Relaxed structures from a DFT study of interstitial P in GaAlAs2 (P-4m2)

They can include metastable forms and reference structures, such as a clean host or a free molecule. Learned potentials proposed many of the starting structures, and made any amorphous part.

A periodic cell (Al12As24Ga12P, charge -3), relaxed in r2SCAN:
49
Lattice="-4.0142 -8.0284 -5.6691 4.0142 -8.0284 5.6691 -8.0284 4.0142 5.6691" pbc="T T T"
Ga -4.031 -8.057 -5.536
P -4.048 -8.019 -3.152
Al -2.307 -6.243 -3.011
Al -2.355 -9.798 -2.941
Al -5.718 -6.188 -2.916
As -2.048 -4.199 -1.618
As -2.072 -11.848 -1.547
As -5.935 -4.102 -1.474
As -6.185 -8.021 -1.207
As -1.829 -8.005 -1.249
Ga -3.947 -12.067 0.039
Ga -3.988 -8.02 0.004
Ga -7.957 -4.052 -0.038
Ga -3.92 -3.997 -0.046
Ga -8.132 -8.01 0.197
As -0.025 -13.641 0.978
As -0.064 -2.442 1.036
As -3.979 -5.97 1.421
As -8.074 -2.067 1.432
As -3.906 -2.032 1.439
As -3.98 -10.048 1.464
As 0.085 -9.988 1.473
As 0.06 -6.069 1.498
As -8.157 -5.948 1.522
Al -6.014 -5.94 2.778
Al -5.968 -2.056 2.775
Al -1.743 -1.842 2.775
Al -1.951 -10.07 2.855
Al -5.994 -10.042 2.888
Al -1.981 -5.984 2.867
Al 2.022 -5.987 2.955
As -5.941 -7.935 4.155
As -1.92 -3.931 4.232
As -5.969 -0.092 4.205
As -6.021 -12.06 4.29
As 2.025 -8.054 4.292
As -1.992 -8.034 4.269
As -5.96 -4.003 4.28
Ga -8.035 -7.663 5.413
Ga -8.075 -0.365 5.426
Ga -4.006 -8.059 5.7
Ga 0.02 -8.047 5.718
Ga -3.925 -3.989 5.671
Ga -7.91 -4.005 5.806
As -3.942 -6.021 7.104
As 0.115 -6.052 7.151
As -4.028 -2.04 7.198
Al -5.949 -6.066 8.546
Al -1.93 -6.046 8.542

A periodic cell (Al12As24Ga12P, charge -1), relaxed in r2SCAN:
49
Lattice="-4.0142 -8.0284 -5.6691 4.0142 -8.0284 5.6691 -8.0284 4.0142 5.6691" pbc="T T T"
P -3.989 -8.831 -3.851
Al -2.097 -9.951 -2.867
Al -5.97 -6.011 -2.823
As -2.041 -4.046 -1.514
As -1.942 -11.94 -1.368
As -6.049 -7.987 -1.351
As -1.937 -8.003 -1.363
As -5.989 -3.98 -1.424
Ga -3.983 -11.993 0.009
Ga 0.026 -11.932 0.036
Ga -3.981 -7.963 0.005
Ga -8.002 -3.987 -0.008
Ga -3.972 -3.994 0.002
Ga -8.026 -7.97 0.069
As 0.021 -13.914 1.381
As -3.986 -9.969 1.428
As 0.005 -6.116 1.409
As -8.08 -5.956 1.449
As -4.009 -5.971 1.446
As -7.987 -1.99 1.416
As -3.915 -1.982 1.395
As 0.035 -9.998 1.463
As 0.02 -3.195 1.791
Al -5.995 -9.96 2.817
Al -6.032 -5.97 2.84
Al -10.032 -2.059 2.793
Al -5.932 -2.012 2.795
Al -1.894 -1.927 2.808
Al -1.989 -9.981 2.855
Al -1.985 -5.928 2.855
Al 1.979 -5.899 2.853
As -5.965 -11.991 4.178
As 1.989 -7.957 4.191
As -5.935 0.001 4.174
As -6.006 -7.973 4.256
As -1.984 -7.963 4.259
As -5.989 -3.982 4.265
As -2.035 -3.935 4.315
Ga -8.018 -0.249 5.395
Ga -8.017 -11.813 5.478
Ga -3.994 -7.998 5.674
Ga 0.034 -7.985 5.682
Ga -7.994 -4.057 5.694
Ga -4.002 -3.98 5.74
As -4.003 -6.008 7.119
As 0.045 -5.98 7.094
As -4.033 -1.954 7.139
Al -5.993 -5.994 8.52
Al -1.971 -5.997 8.479

A periodic cell (Al12As24Ga12P, charge +1), relaxed in r2SCAN:
49
Lattice="-4.0142 -8.0284 -5.6691 4.0142 -8.0284 5.6691 -8.0284 4.0142 5.6691" pbc="T T T"
P -3.211 -8.048 -4.429
Al -1.965 -10.05 -2.695
Al -6.15 -6.01 -2.713
Al -1.942 -5.941 -2.702
As -1.987 -12.116 -1.401
As -6.066 -8.015 -1.36
As -1.976 -7.988 -1.374
As -6.077 -3.983 -1.37
As -2.029 -3.925 -1.355
Ga -3.996 -7.976 -0.019
Ga 0.006 -8.033 0.033
Ga -8.13 -4.004 0.029
Ga -4.059 -4.01 0.031
Ga -0.012 -3.922 -0.008
As -3.953 -10.001 1.313
As -0.026 -10.115 1.361
As -8.095 -6.023 1.427
As -4.046 -6.013 1.437
As -0.039 -5.965 1.375
As -8.086 -1.973 1.405
As -4.062 -2.002 1.439
As -0.035 -13.946 1.723
As -0.069 -2.132 1.751
Al -5.978 -9.95 2.628
Al -2.009 -10.063 2.81
Al -6.071 -6.023 2.825
Al -2.022 -6.015 2.82
Al -6.086 -1.995 2.83
Al -2.164 -2.007 2.972
As -5.763 -12.043 3.821
As 1.884 -8.053 4.029
As -6.025 -8.072 4.188
As -1.972 -8.046 4.195
As -6.063 -4.014 4.225
As -6.058 0.039 4.22
As -2.043 -4.052 4.276
Ga -8.01 -8.136 5.634
Ga -4.003 -8.055 5.588
Ga -4.065 -4.042 5.647
Ga -0.001 -4.025 5.645
Ga 0.021 -8.073 5.651
Ga -4.076 0.015 5.675
As -4.043 -6.07 7.013
As 0.051 -6.07 7.008
As -4.047 -2.016 7.032
Al -1.984 -6.119 8.317
Al -6.051 -6.1 8.394
Al -6.059 -1.961 8.411
Ga -3.913 -4.016 10.456

A periodic cell (Al12As24Ga12P, atomic moments summing to 0.5 μB), relaxed in r2SCAN:
49
Lattice="-4.0142 -8.0284 -5.6691 4.0142 -8.0284 5.6691 -8.0284 4.0142 5.6691" pbc="T T T"
P -4.022 -8.963 -3.887
Al -6.01 -5.97 -2.867
Al -2.033 -9.902 -2.832
As -6.004 -3.961 -1.458
As -2.05 -4.014 -1.533
As -1.985 -11.956 -1.445
As -6.077 -7.931 -1.375
As -1.97 -7.944 -1.402
Ga -8.021 -3.971 -0.053
Ga -4.017 -11.98 -0.04
Ga -8.066 -7.968 0.029
Ga -4.011 -7.964 -0.026
Ga -3.989 -3.989 -0.032
As -0.009 -13.927 1.345
As -4.01 -9.971 1.381
As 0.009 -10.019 1.407
As -0.01 -6.152 1.358
As -4.02 -5.972 1.399
As -8.09 -5.946 1.401
As -8.008 -1.974 1.364
As -3.941 -1.97 1.355
As -0.006 -3.233 1.769
Al -10.041 -1.999 2.745
Al -5.963 -2.007 2.745
Al -6.02 -9.967 2.773
Al -2.009 -9.978 2.804
Al -6.042 -5.976 2.788
Al -2.004 -5.954 2.802
Al 1.972 -5.943 2.798
Al -1.995 -1.886 2.862
As -5.985 -11.995 4.144
As -5.949 0.007 4.121
As -6.026 -7.977 4.198
As -2.005 -7.967 4.21
As 1.981 -7.973 4.169
As -6.018 -3.985 4.201
As -2.055 -3.947 4.252
Ga -8.009 -0.295 5.342
Ga -8.018 -11.824 5.46
Ga -4.018 -7.99 5.618
Ga 0.006 -7.978 5.632
Ga -8.013 -7.935 5.642
Ga -7.999 -4.083 5.636
Ga -4.043 -3.98 5.672
As 0.018 -5.968 7.04
As -4.022 -6 7.058
As -4.047 -1.963 7.078
Al -1.999 -5.986 8.428
Al -6.01 -5.987 8.464

A periodic cell (Al12As24Ga12P, charge +1), relaxed in r2SCAN:
49
Lattice="-4.0142 -8.0284 -5.6691 4.0142 -8.0284 5.6691 -8.0284 4.0142 5.6691" pbc="T T T"
Al -2.042 -10.082 -2.846
Al -6.008 -6.037 -2.811
As -2.179 -8.045 -1.483
As -2.015 -3.932 -1.483
As -1.922 -12.032 -1.39
As -6.045 -8.046 -1.418
As -6.071 -4.101 -1.308
Ga -3.902 -12.046 0.023
Ga -8.006 -7.964 0.033
Ga -3.992 -3.99 -0.004
Ga -0.56 -8.683 0.103
Ga -4.109 -8.018 0.055
Ga -8.056 -4.012 0.087
As -4.016 -10.039 1.44
As -4.002 -5.991 1.446
As 0.114 -5.784 1.399
As -7.995 -1.959 1.442
As -3.95 -1.965 1.38
As 0.005 -1.998 1.379
As 0.027 -14.153 1.455
As -8.03 -5.992 1.502
As -0.16 -10.437 1.639
Al -1.961 -6.092 2.796
Al -9.99 -1.953 2.847
Al -1.968 -2.006 2.818
Al -5.946 -1.817 2.763
Al -5.985 -9.959 2.872
Al -6.013 -5.956 2.898
Al -2.137 -10.147 2.989
As -1.969 -8.055 4.244
As 2.021 -7.983 4.208
As -1.794 -4.046 4.162
As -5.699 -3.801 4.157
As -5.967 0.115 4.235
As -5.996 -11.972 4.263
As -5.983 -7.961 4.3
Ga -8.022 0.128 5.534
Ga 0.055 -7.989 5.65
Ga -3.719 -3.958 5.631
Ga -7.989 -8.2 5.685
Ga -3.964 -7.978 5.686
P -6.686 -3.603 6.26
As -3.967 -5.954 7.06
As 0.034 -6.007 7.093
As -3.92 -1.947 7.077
Al -6.04 -5.904 8.396
Al -1.97 -5.922 8.497
Al -5.923 -1.951 8.494
Ga -4.001 -4.032 11.308

A periodic cell (Al24As48Ga24P, charge -1), relaxed in r2SCAN:
97
Lattice="8.0284 0 -11.3381 4.0142 12.0426 -5.6691 8.0284 4.0142 11.3381" pbc="T T T"
P 12.046 11.156 -15.209
Al 10.126 10.066 -14.212
As 9.988 8.056 -12.734
As 9.989 12.032 -12.716
As 14.094 12.042 -12.705
Ga 12.039 8.025 -11.364
Ga 8.035 8.032 -11.304
Ga 8.03 12.009 -11.294
Ga 12.036 12.047 -11.346
As 8.041 2.188 -9.966
As 12.037 6.022 -9.925
As 8.034 6.052 -9.908
As 8.015 10.021 -9.889
As 12.036 10.032 -9.924
As 16.068 14.07 -9.891
Al 6.057 1.962 -8.527
Al 10.018 1.983 -8.507
Al 10.04 6.016 -8.502
Al 10.037 10.037 -8.508
Al 14.043 10.032 -8.518
As 6.059 7.978 -7.189
As 6.035 12.064 -7.151
As 6.021 3.969 -7.116
As 10.029 4.004 -7.096
As 10.02 8.032 -7.097
As 14.041 8.025 -7.103
As 10.032 12.044 -7.09
As 14.053 12.04 -7.098
Ga 8.016 4.005 -5.679
Ga 12.029 4.01 -5.675
Ga 8.003 8.024 -5.678
Ga 12.027 8.037 -5.686
Ga 8.011 12.043 -5.68
Ga 12.04 12.041 -5.677
Ga 16.072 12.038 -5.683
As 4.014 5.808 -4.321
As 8 6.018 -4.261
As 12.018 6.032 -4.271
As 7.965 10.036 -4.266
As 16.063 10.036 -4.261
As 16.12 14.05 -4.27
As 4.009 1.943 -4.227
As 8.021 2.007 -4.244
As 12.011 10.038 -4.249
As 12.064 14.04 -4.243
As 4.019 8.829 -3.9
Al 10.011 6.024 -2.851
Al 14.034 6.04 -2.885
Al 2.037 6.063 -2.865
Al 14.04 10.047 -2.858
Al 5.936 10.07 -2.866
Al 6.02 2.012 -2.828
Al 10.029 2.011 -2.836
Al 5.986 6.046 -2.85
Al 9.982 10.03 -2.842
Al 10.034 14.039 -2.846
Al 14.1 14.04 -2.848
As 2.008 4.05 -1.452
As 14.032 4.04 -1.483
As 14.053 8.039 -1.457
As 6.019 4.027 -1.426
As 10.029 4.019 -1.429
As 6.063 8.044 -1.394
As 10.016 8.018 -1.424
As 10.018 12.038 -1.422
As 14.069 12.039 -1.426
Ga 16.058 4.266 -0.153
Ga 4.004 4.013 -0.01
Ga 8.021 4.002 -0.001
Ga 12.049 4.011 -0.02
Ga 8.019 7.977 0.03
Ga 12.044 8.008 -0.034
Ga 16.066 8.15 -0.043
Ga 12.045 12.027 -0.036
Ga 8.033 12.058 0.048
As 4.004 2.003 1.413
As 12.064 6.009 1.405
As 8.021 10.005 1.411
As 12.046 10.014 1.387
As 12.044 14.039 1.388
As 8.047 5.982 1.451
Al 6.014 6.01 2.825
Al 10.06 5.981 2.83
Al 10.023 9.987 2.778
Al 14.058 9.974 2.79
Al 14.03 14.045 2.815
Al 10.058 14.056 2.812
As 9.992 12 4.146
As 6.011 4.005 4.241
As 10.035 7.996 4.219
As 10.06 3.99 4.255
Ga 12.041 11.712 5.402
Ga 8.032 4.009 5.641
Ga 12.046 7.862 5.624
Ga 8.029 8.031 5.646
As 8.028 6.022 7.063
Al 10.033 6.052 8.481

A periodic cell (Al24As48Ga24P, charge +1), relaxed in r2SCAN:
97
Lattice="8.0284 0 -11.3381 4.0142 12.0426 -5.6691 8.0284 4.0142 11.3381" pbc="T T T"
As 10.052 7.966 -12.738
As 10.037 12.04 -12.7
As 14.071 12.035 -12.678
Ga 12.064 8.018 -11.315
Ga 8.022 12.035 -11.32
Ga 12.059 12.042 -11.286
As 8.097 9.961 -9.993
As 8.04 5.957 -9.916
As 12.041 6.01 -9.909
As 12.051 10.025 -9.901
As 16.046 14.04 -9.937
As 7.982 2.109 -9.653
Al 10.045 6.01 -8.493
Al 10.043 10.03 -8.502
Al 14.063 10.036 -8.506
Al 14.066 14.05 -8.492
Al 10.091 2.027 -8.383
As 6.312 12.045 -7.512
As 6.043 4.069 -7.07
As 10.023 8.029 -7.102
As 14.048 8.029 -7.111
As 6.036 8.05 -7.101
As 10.033 12.039 -7.094
As 14.056 12.041 -7.093
As 10.072 4.049 -7.032
Ga 4.046 4.086 -5.688
Ga 8.036 8.025 -5.663
Ga 12.035 8.047 -5.702
Ga 8.003 12.037 -5.675
Ga 12.044 12.042 -5.682
Ga 16.054 12.036 -5.673
Ga 8.049 4.022 -5.642
Ga 12.073 4.031 -5.646
P 4.849 12.021 -4.438
As 4.094 2.068 -4.318
As 12.023 6.057 -4.275
As 7.993 10.028 -4.25
As 12.034 10.034 -4.262
As 16.063 10.027 -4.263
As 8.042 2.018 -4.224
As 8.03 6.028 -4.231
As 4.032 6.075 -4.237
As 12.033 14.039 -4.249
As 16.052 14.038 -4.24
As 3.962 9.907 -3.972
Al 14.038 6.078 -2.93
Al 10.023 10.029 -2.854
Al 14.049 10.022 -2.862
Al 6.037 2.014 -2.819
Al 6.037 6.029 -2.809
Al 10.043 6.029 -2.827
Al 10.019 14.042 -2.849
Al 14.036 14.038 -2.839
Al 6.075 10.001 -2.709
Al 17.947 14.028 -2.705
As 13.937 4.021 -1.59
As 2.03 3.989 -1.438
As 6.035 4.015 -1.409
As 10.065 4.018 -1.414
As 10.04 8.032 -1.42
As 14.049 8.013 -1.436
As 10.024 12.031 -1.442
As 14.063 12.017 -1.446
As 6.074 7.988 -1.344
Ga 12.043 12.018 -0.052
Ga 4.03 4.01 0.008
Ga 8.049 4.007 0.01
Ga 12.047 4.015 0.047
Ga 12.045 8.034 -0.007
Ga 16.063 7.979 -0.047
Ga 8.056 12.017 0.03
Ga 16.073 11.957 -0.033
Ga 8.073 8.001 0.054
As 3.982 2.001 1.418
As 12.043 6.033 1.429
As 8.056 10.023 1.448
As 12.058 10.04 1.406
As 12.047 14.026 1.363
As 8.047 5.995 1.452
Al 14.107 13.944 2.667
Al 10.03 14.003 2.747
Al 6.023 6.014 2.833
Al 10.065 10.038 2.834
Al 14.056 10.044 2.821
Al 10.045 6.018 2.854
Al 13.94 6.035 2.959
As 6.02 4.006 4.237
As 10.055 4.003 4.243
As 10.062 8.042 4.244
As 10.031 12.061 4.237
Ga 8.036 4.007 5.631
Ga 8.031 8.045 5.625
Ga 12.042 12.08 5.631
As 8.032 6.032 7.031
Al 10.097 6.124 8.329
Al 10.038 10.022 8.486
Ga 8.16 4.022 10.453

A periodic cell (Al24As48Ga24P, atomic moments summing to 0.5 μB), relaxed in r2SCAN:
97
Lattice="8.0284 0 -11.3381 4.0142 12.0426 -5.6691 8.0284 4.0142 11.3381" pbc="T T T"
P 12.051 11.032 -15.196
Al 10.046 10.102 -14.112
As 10.002 8.03 -12.75
As 9.991 12.084 -12.69
As 14.094 12.1 -12.676
Ga 12.036 8.029 -11.352
Ga 8.019 8.031 -11.322
Ga 7.999 12.005 -11.293
Ga 12.038 12.057 -11.316
As 8.042 2.158 -9.95
As 8.041 6.048 -9.918
As 12.037 6.025 -9.921
As 8.018 10.013 -9.894
As 12.04 10.033 -9.917
As 16.073 14.076 -9.884
Al 6.042 1.995 -8.528
Al 10.034 2.022 -8.503
Al 10.039 6.028 -8.498
Al 10.035 10.039 -8.502
Al 14.048 10.033 -8.506
As 6.065 7.981 -7.174
As 6.023 3.984 -7.112
As 10.033 4.022 -7.086
As 10.021 8.038 -7.088
As 14.041 8.026 -7.095
As 10.034 12.042 -7.083
As 14.057 12.041 -7.087
As 6.036 12.052 -7.13
Ga 8.018 4.007 -5.676
Ga 12.038 4.016 -5.67
Ga 8.009 8.02 -5.664
Ga 12.029 8.032 -5.677
Ga 12.043 12.041 -5.67
Ga 16.069 12.03 -5.667
Ga 8.019 12.051 -5.67
As 4.014 5.778 -4.323
As 8.012 6.013 -4.251
As 12.025 6.028 -4.261
As 7.971 10.04 -4.252
As 16.054 10.024 -4.257
As 16.111 14.053 -4.259
As 4.009 1.933 -4.223
As 8.029 2.019 -4.229
As 12.017 10.036 -4.25
As 12.06 14.043 -4.245
As 4.016 8.784 -3.887
Al 5.993 6.01 -2.859
Al 14.037 6.036 -2.868
Al 14.037 10.039 -2.851
Al 6.02 2.006 -2.823
Al 10.04 2.01 -2.823
Al 10.022 6.022 -2.84
Al 9.999 10.033 -2.839
Al 6.014 10.112 -2.759
Al 10.042 14.046 -2.838
Al 14.084 14.039 -2.846
As 14.035 4.031 -1.461
As 2.006 4.032 -1.441
As 6.016 4.016 -1.418
As 10.034 4.018 -1.42
As 6.043 8.024 -1.411
As 10.025 8.023 -1.426
As 14.053 8.035 -1.445
As 10.028 12.04 -1.422
As 14.059 12.037 -1.429
Ga 16.059 4.243 -0.132
Ga 4.003 4.015 -0.005
Ga 8.023 4.002 -0.002
Ga 12.047 4.019 -0.01
Ga 8.028 7.992 0.013
Ga 12.045 8.013 -0.026
Ga 16.062 8.127 -0.035
Ga 12.045 12.028 -0.025
Ga 8.06 12.069 0.055
As 4.014 2.01 1.421
As 8.031 5.992 1.432
As 12.051 6.015 1.411
As 8.014 10.011 1.405
As 12.043 10.017 1.395
As 12.044 14.041 1.392
Al 6.015 6.018 2.829
Al 10.041 5.987 2.822
Al 10.019 9.98 2.781
Al 14.061 9.985 2.787
Al 14.028 14.043 2.818
Al 10.065 14.054 2.822
As 6.014 4.013 4.242
As 10.046 3.993 4.246
As 10.027 7.99 4.221
As 9.982 11.994 4.155
Ga 12.036 11.664 5.385
Ga 8.029 4.011 5.646
Ga 12.041 7.842 5.614
Ga 8.026 8.018 5.653
As 8.024 6.015 7.074
Al 10.029 6.039 8.487
Al 10.055 10.035 8.464

A periodic cell (Al24As48Ga24P, charge +1), relaxed in r2SCAN:
97
Lattice="8.0284 0 -11.3381 4.0142 12.0426 -5.6691 8.0284 4.0142 11.3381" pbc="T T T"
Al 10.066 10.042 -14.198
As 10.184 8.027 -12.81
As 10.032 12.04 -12.779
As 13.978 12.031 -12.792
Ga 8.037 4.016 -11.353
Ga 8.258 8.057 -11.36
Ga 12.118 8.02 -11.333
Ga 12.009 12.029 -11.34
As 8.026 6.043 -9.958
As 8.028 2.011 -9.941
As 12.041 6.022 -9.915
As 12.043 10.028 -9.917
As 8.095 10.063 -9.922
As 16.041 14.032 -9.941
Al 10.03 2.005 -8.52
Al 10.022 6.018 -8.517
Al 10.065 10.042 -8.483
Al 14.015 10.013 -8.485
Al 6.114 10.09 -8.467
Al 14.032 14.027 -8.518
As 6.011 4.042 -7.156
As 10.021 4.009 -7.11
As 5.988 8.033 -7.133
As 10.024 8.021 -7.095
As 14.027 8.014 -7.067
As 14.045 12.03 -7.092
As 6.078 12.083 -7.059
As 10.055 12.051 -7.076
Ga 4.046 0.023 -5.664
Ga 7.998 3.995 -5.71
Ga 12.018 4.011 -5.681
Ga 7.996 7.992 -5.713
Ga 12.019 8.017 -5.662
Ga 12.052 12.041 -5.662
Ga 16.046 12.023 -5.678
Ga 8.062 12.056 -5.644
As 4.03 2.026 -4.252
As 8.021 2.003 -4.269
As 4.016 6.01 -4.274
As 8.005 5.995 -4.282
As 4.019 10.038 -4.29
As 7.99 10.001 -4.301
As 16.091 14.029 -4.278
As 12.028 6.008 -4.248
As 12.019 10.039 -4.229
As 16.026 10.066 -4.193
As 12.051 14.054 -4.243
Al 6.015 6.006 -2.854
Al 10.002 5.968 -2.87
Al 9.969 9.937 -2.898
Al 6.009 10.018 -2.86
Al 14.086 14.18 -2.91
Al 2.033 2.016 -2.833
Al 6.032 2.003 -2.836
Al 2.028 6.006 -2.848
Al 14.029 6.002 -2.839
Al 13.999 10.043 -2.787
As 14.084 3.965 -1.479
As 10.005 7.962 -1.451
As 9.818 11.966 -1.513
As 14.297 12.203 -1.496
As 2.02 4.017 -1.421
As 6.014 4.011 -1.428
As 10.024 3.982 -1.436
As 6.048 8.017 -1.447
As 14.032 8.015 -1.41
Ga 12.065 3.933 -0.066
Ga 12 7.789 -0.061
Ga 0.023 0.001 -0.029
Ga 4.021 4.009 0.008
Ga 8.016 4.013 -0.011
Ga 8.019 8.003 -0.011
Ga 7.883 12.008 0.013
Ga 11.427 11.348 0.085
P 13.292 12.448 0.592
As 12.048 5.879 1.41
As 8.023 6.016 1.419
As 7.968 10.002 1.423
As 4.041 2.011 1.453
As 12.142 14.313 1.458
As 11.848 9.572 1.595
Al 14 10.083 2.737
Al 6.012 6.025 2.829
Al 10.032 6.037 2.817
Al 14.057 6.016 2.815
Al 10.025 13.98 2.784
Al 6.053 2.026 2.851
Al 9.874 9.921 2.943
As 10.068 4.066 4.245
As 10.03 11.998 4.228
As 6.01 4.026 4.251
As 9.963 7.966 4.345
Ga 8.042 4.164 5.592
Ga 12.055 8.026 5.639
Ga 7.967 8.037 5.743
Ga 12.038 12.029 5.653
As 8.022 6.045 7.134

A periodic cell (Al12As24Ga12P, charge +1), relaxed in r2SCAN:
49
Lattice="-4.0142 -8.0284 -5.6691 4.0142 -8.0284 5.6691 -8.0284 4.0142 5.6691" pbc="T T T"
Al -6.041 -5.969 -2.872
P -4.027 -8.867 -2.353
As -6.026 -3.985 -1.45
As -1.98 -12.064 -1.404
As -6.143 -7.934 -1.395
As -1.904 -7.912 -1.4
As -2.033 -4 -1.45
Ga -4.016 -11.99 -0.046
Ga -8.027 -3.973 -0.032
Ga -4.028 -3.979 -0.032
Ga -4.024 -7.963 0.109
As 0.026 -1.994 1.211
As 0.005 -14.079 1.423
As 0.014 -10.072 1.43
As -4.007 -10.017 1.407
As -8.023 -5.979 1.397
As -0.008 -6.019 1.442
As -4.036 -5.937 1.447
As -8.001 -1.978 1.39
As -4.018 -1.979 1.384
Al -6.001 -9.987 2.816
Al -2 -10.008 2.825
Al -2.021 -6.021 2.835
Al 2.009 -6.012 2.837
Al -2.074 -2.083 2.849
Al -10.007 -1.953 2.783
Al -6.011 -1.997 2.815
Al -9.965 -6.077 2.871
Al -6.045 -6 2.854
As -5.986 -12 4.185
As -6.02 -8.005 4.239
As -2 -8.013 4.229
As 1.979 -8.01 4.217
As -6.019 -3.99 4.242
As -6.009 0.021 4.202
As -2.027 -4.042 4.252
Ga -4.002 -8.006 5.641
Ga -8.033 -0.127 5.567
Ga -8.001 -8.057 5.683
Ga -0.002 -7.983 5.659
Ga -4.029 -4.033 5.678
Ga -7.938 -4.037 5.752
Ga -4.126 -0.02 5.761
As -0.002 -5.97 7.047
As -4.011 -6.028 7.092
As -4.015 -2.038 7.11
Al -6.008 -6.005 8.501
Al -1.989 -5.985 8.472
Ga -3.996 -3.947 11.214

A periodic cell (Al12As24Ga12P, charge +1), relaxed in r2SCAN:
49
Lattice="-4.0142 -8.0284 -5.6691 4.0142 -8.0284 5.6691 -8.0284 4.0142 5.6691" pbc="T T T"
Al -2.004 -10.1 -2.794
Al -6.254 -6.072 -2.788
Al -2.692 -6.375 -2.723
As -1.991 -12.088 -1.397
As -6.051 -8.07 -1.397
As -6.093 -4.037 -1.413
As -2.038 -8.159 -1.305
As -1.916 -3.96 -1.305
Ga -4.104 -4.145 0.016
Ga -0.086 -0.134 -0.039
Ga 0.021 -12.118 0.053
Ga -4.075 -8.131 0.078
Ga -8.011 -8.012 0.073
Ga -8.084 -4.004 0.077
As -0.403 -14.199 1.335
As -7.704 -1.871 1.343
As -0.008 -10.089 1.415
As 0.049 -6.047 1.425
As -3.939 -2.069 1.364
As 0.028 -2.054 1.449
As -4.04 -10.13 1.459
As -4.023 -6.104 1.459
As -8.017 -6.004 1.488
P -9.51 -0.67 2.13
Al -2.01 -10.073 2.815
Al -1.967 -5.999 2.793
Al -1.979 -2.038 2.835
Al -6.02 -10.047 2.884
Al -6.015 -6.038 2.897
Al -5.846 -1.996 2.908
As -1.913 -8.022 4.129
As 1.977 -8.08 4.188
As -1.988 -4.027 4.232
As -6.06 -12.034 4.313
As -5.987 -8.051 4.301
As -5.983 -4.013 4.271
As -5.952 0.028 4.261
Ga -3.858 -7.885 5.544
Ga 0.01 -8.068 5.644
Ga 0.004 -4.072 5.667
Ga -7.976 -4.029 5.697
Ga -3.962 -3.957 5.684
Ga -7.893 -0.044 5.727
As -0.133 -6.074 7.071
As -3.989 -5.948 7.07
As -3.994 -1.988 7.129
Al -6.011 -6.062 8.45
Al -2.055 -5.989 8.532
Al -5.995 -2.025 8.53

A periodic cell (Al12As24Ga12P, atomic moments summing to 0.5 μB), relaxed in r2SCAN:
49
Lattice="-4.0142 -8.0284 -5.6691 4.0142 -8.0284 5.6691 -8.0284 4.0142 5.6691" pbc="T T T"
Al -6.035 -6.059 -2.858
Al -1.997 -10.025 -2.771
As -1.95 -4.165 -1.532
As -6.077 -4.078 -1.475
As -2.018 -12.027 -1.382
As -2.002 -8.039 -1.357
As -5.971 -7.949 -1.299
Ga -4.061 -4.387 -0.188
Ga -4.035 -11.964 0.026
Ga -0.014 -12.05 0.047
Ga -8.041 -8.01 0.036
Ga -8.031 -4.074 -0.005
Ga -0.018 -0.015 0.025
Ga -3.986 -8.019 0.1
Ga -0.009 -8.027 0.076
Ga -0.094 -3.978 0.108
As -3.137 -2.349 0.524
As -0.002 -14.075 1.428
As -7.997 -2.074 1.389
As -4.01 -10.018 1.478
As -0.005 -10.046 1.476
As -4.009 -6.074 1.529
As -8.036 -6.022 1.474
As -0.012 -6.009 1.484
As -0.023 -1.97 1.529
P -4.204 -1.176 2.158
Al -9.993 -2.128 2.772
Al 1.994 -10.065 2.894
Al -6.027 -10.036 2.875
Al -2.001 -10.041 2.883
Al -6.045 -6.038 2.893
Al -1.991 -6.003 2.913
Al -6.185 -1.987 3.021
Al -2.044 -1.893 2.952
As 2.019 -7.983 4.227
As -6.042 -12.052 4.272
As -6.033 -8.042 4.299
As -2.022 -8.038 4.303
As -6.039 -4.042 4.311
As -2.037 -3.965 4.27
As -6.122 0.05 4.394
Ga -4.027 -8.037 5.729
Ga -0.003 -7.895 5.675
Ga -4.019 -4.022 5.719
As -4.028 -6.028 7.137
As -0.026 -5.923 7.101
As -4.004 -1.997 7.107
Al -6 -1.958 8.513
Al -2.024 -6.039 8.551

A periodic cell (Al12As24Ga12P, atomic moments summing to 0.5 μB), relaxed in r2SCAN:
49
Lattice="-4.0142 -8.0284 -5.6691 4.0142 -8.0284 5.6691 -8.0284 4.0142 5.6691" pbc="T T T"
Al -6.027 -5.659 -3.014
Al -2.092 -10.051 -2.813
Al -2.089 -6.048 -2.824
As -5.121 -7.701 -2.285
As -2.06 -12.059 -1.424
As -2.047 -8.061 -1.372
As -2.048 -4.058 -1.413
As -6.039 -3.964 -1.305
P -6.253 -8.838 -0.676
Ga -0.018 -8.064 0.029
Ga -0.034 -4.078 -0.002
Ga -8.099 -4.016 0.042
Ga -0.062 -0.03 0.049
Ga -3.994 -4.037 0.058
Ga -4.019 -8.141 0.162
As 0.029 -13.929 1.267
As -0.019 -10.066 1.434
As -4.053 -6.062 1.432
As -0.048 -6.07 1.438
As -0.063 -2.098 1.418
As -3.996 -10.156 1.543
As -8.089 -5.999 1.483
As -8.071 -2.029 1.474
As -4.022 -2.041 1.512
Al -6.041 -6.005 2.836
Al -6.07 -10.071 2.871
Al -1.983 -10.061 2.917
Al 1.976 -10.076 2.861
Al -2.042 -6.122 2.857
Al 1.897 -6.097 2.929
Al -2.02 -2.093 2.943
Al -6.048 -2.047 2.876
As -5.992 -8.012 4.194
As -6.079 -12.068 4.289
As -2.021 -8.07 4.308
As 1.938 -8.096 4.31
As -2.049 -4.145 4.256
As -6.042 -4.04 4.286
As -6.062 -0.033 4.257
Ga -8.007 -7.95 5.547
Ga -4.044 -8.061 5.704
Ga -4.038 -4.049 5.716
Ga -0.051 -4.047 5.668
Ga -0.024 -8.079 5.755
Ga -4.228 -0.03 5.868
As -4.041 -6.057 7.127
As -0.06 -6.026 7.105
As -4.135 -2.104 7.23
Al -2.041 -6.035 8.549
